Relaxed surfaces of Pr2CO5 (Fmm2)

Miller indices refer to the conventional cell with roughly a = 5.7 Å, b = 14.3 Å, c = 5.5 Å. A slab's termination, or an adsorbate's site, needn't be the most stable one. Unless it was free, the lattice is the bulk crystal's, which may come from another functional.

A (131) slab (4 C, 20 O and 8 Pr atoms), relaxed in r2SCAN with the first 16 atoms held:
32
Lattice="3.9724 0 0 -1.8287 9.2411 0 0 0 26.4478" pbc="T T F"
O -1.16 6.169 10.816
O -0.07 1.433 10.953
O 0.182 4.419 11.143
C -0.246 5.564 11.533
Pr 2.027 8.448 11.682
Pr 1.922 2.37 11.752
O 1.864 0.153 12.471
O 0.182 6.142 12.596
O 2.708 3.609 13.852
O 1.969 8.114 13.989
O 0.077 1.86 14.179
C -0.351 3.005 14.569
Pr 1.922 5.888 14.718
Pr -0.011 9.052 14.788
O -0.07 6.834 15.508
O 0.077 3.583 15.632
O -0.066 4.249 7.904
O -0.461 7.271 7.971
O 1.816 0.219 8.336
Pr 1.954 5.246 8.644
C 0.152 8.19 8.593
Pr -0.064 2.036 8.67
O 1.934 2.96 9.477
O 0.995 7.858 9.533
O 2.342 0.963 16.898
O 1.898 5.547 17.063
C 3.246 0.547 17.762
Pr -0.084 6.485 17.789
O 1.661 8.516 17.841
Pr 1.879 3.327 17.864
O -0.163 1.432 18.474
O -0.096 4.335 18.647

A (100) slab (4 C, 20 O and 8 Pr atoms), relaxed in r2SCAN with the first 14 atoms held:
32
Lattice="5.5432 0 0 -2.7716 7.0652 0 0 0 26.9433" pbc="T T F"
O 3.881 0 12.049
C 5.19 0 12.049
O 0.261 1.127 12.049
Pr 2.755 2.301 12.049
Pr -0.016 4.764 12.049
O 3.033 5.938 12.049
O 1.361 3.533 13.472
O 4.132 3.533 13.472
O 1.11 0 14.895
C 2.419 0 14.895
O 3.033 1.127 14.895
Pr -0.016 2.301 14.895
Pr 2.755 4.764 14.895
O 0.261 5.938 14.895
O 4.062 3.703 7.924
O 1.05 0.249 8.99
Pr -0.268 2.371 9.177
Pr 2.942 4.925 9.305
C 2.285 0.067 9.388
O 3.089 1.049 9.488
O -0.147 5.931 9.687
O 1.338 3.547 10.437
O 4.097 3.546 10.712
O 1.326 3.546 16.231
O 4.109 3.547 16.506
O 2.625 5.931 17.257
O 0.317 1.049 17.455
C 5.056 0.067 17.555
Pr 0.17 4.925 17.638
Pr 2.504 2.371 17.767
O 3.821 0.249 17.953
O 1.291 3.703 19.02

A (111) slab (3 C, 15 O and 6 Pr atoms), relaxed in r2SCAN with the first 8 atoms held:
24
Lattice="3.9724 0 0 -1.9337 7.3389 0 0 0 25.7839" pbc="T T F"
Pr -0.011 2.218 11.603
O -1.16 7.124 11.757
O 1.969 3.406 11.93
C -0.246 6.87 12.66
O 0.182 5.666 12.779
O 2.116 0.497 13.388
O -0.07 2.869 13.842
Pr 1.922 4.053 14.181
O 1.847 1.1 7.777
Pr -0.029 2.949 7.905
O 1.981 4.102 7.937
C 2.337 0.46 8.772
O 0.076 6.611 9.091
O 3.255 1.075 9.487
O 0.03 3.876 9.953
Pr 2.025 5.155 10.088
Pr -0.125 1.182 15.604
O 1.869 2.439 15.827
O 2.491 5.347 16.224
O -0.068 7.029 16.546
C -0.489 5.884 16.905
O -0.095 2.229 17.801
Pr 1.912 3.381 17.84
O -0.028 5.217 17.895

A (130) slab (6 C, 30 O and 12 Pr atoms), relaxed in r2SCAN with the first 18 atoms held:
48
Lattice="5.5432 0 0 0 11.0818 0 0 0 26.3679" pbc="T T F"
O 0.261 9.608 11.33
O 3.033 5.979 11.409
Pr 2.755 10.356 12.235
O 1.361 1.156 12.277
O 4.132 1.156 12.277
Pr 2.755 3.038 12.319
O 1.11 6.697 12.277
C 2.419 6.697 12.277
O 3.033 7.415 13.145
O 0.261 3.786 13.223
Pr 5.527 8.164 14.049
Pr 5.527 0.845 14.133
O 3.881 4.504 14.091
C 5.19 4.504 14.091
O 1.361 10.045 14.091
O 4.132 10.045 14.091
O 3.033 1.594 15.037
O 0.261 5.223 14.959
O 2.304 9.883 8.349
O 1.696 0.965 8.566
Pr 2.635 3.787 8.662
O 1.303 5.595 8.654
O 3.976 5.66 8.651
C 2.51 11.051 8.81
Pr 2.617 7.419 8.951
O 3.522 0.205 9.592
O 0.292 7.908 9.859
Pr 5.506 1.421 10.42
O 4.1 3.31 10.366
Pr 5.432 5.313 10.428
O 1.313 3.399 10.459
C 5.205 8.724 10.618
O 3.913 8.619 10.705
O 1.142 2.582 15.663
C 2.433 2.477 15.75
Pr 2.661 5.889 15.94
O 4.085 7.802 15.909
Pr 2.734 9.78 15.948
O 1.328 7.892 16.002
O 3.063 3.293 16.509
O 0.751 10.996 16.776
Pr 5.389 3.782 17.417
C 5.281 0.15 17.558
O 1.204 5.541 17.717
O 4.075 5.606 17.714
Pr 5.407 7.414 17.706
O 4.468 10.237 17.802
O 5.075 1.318 18.019
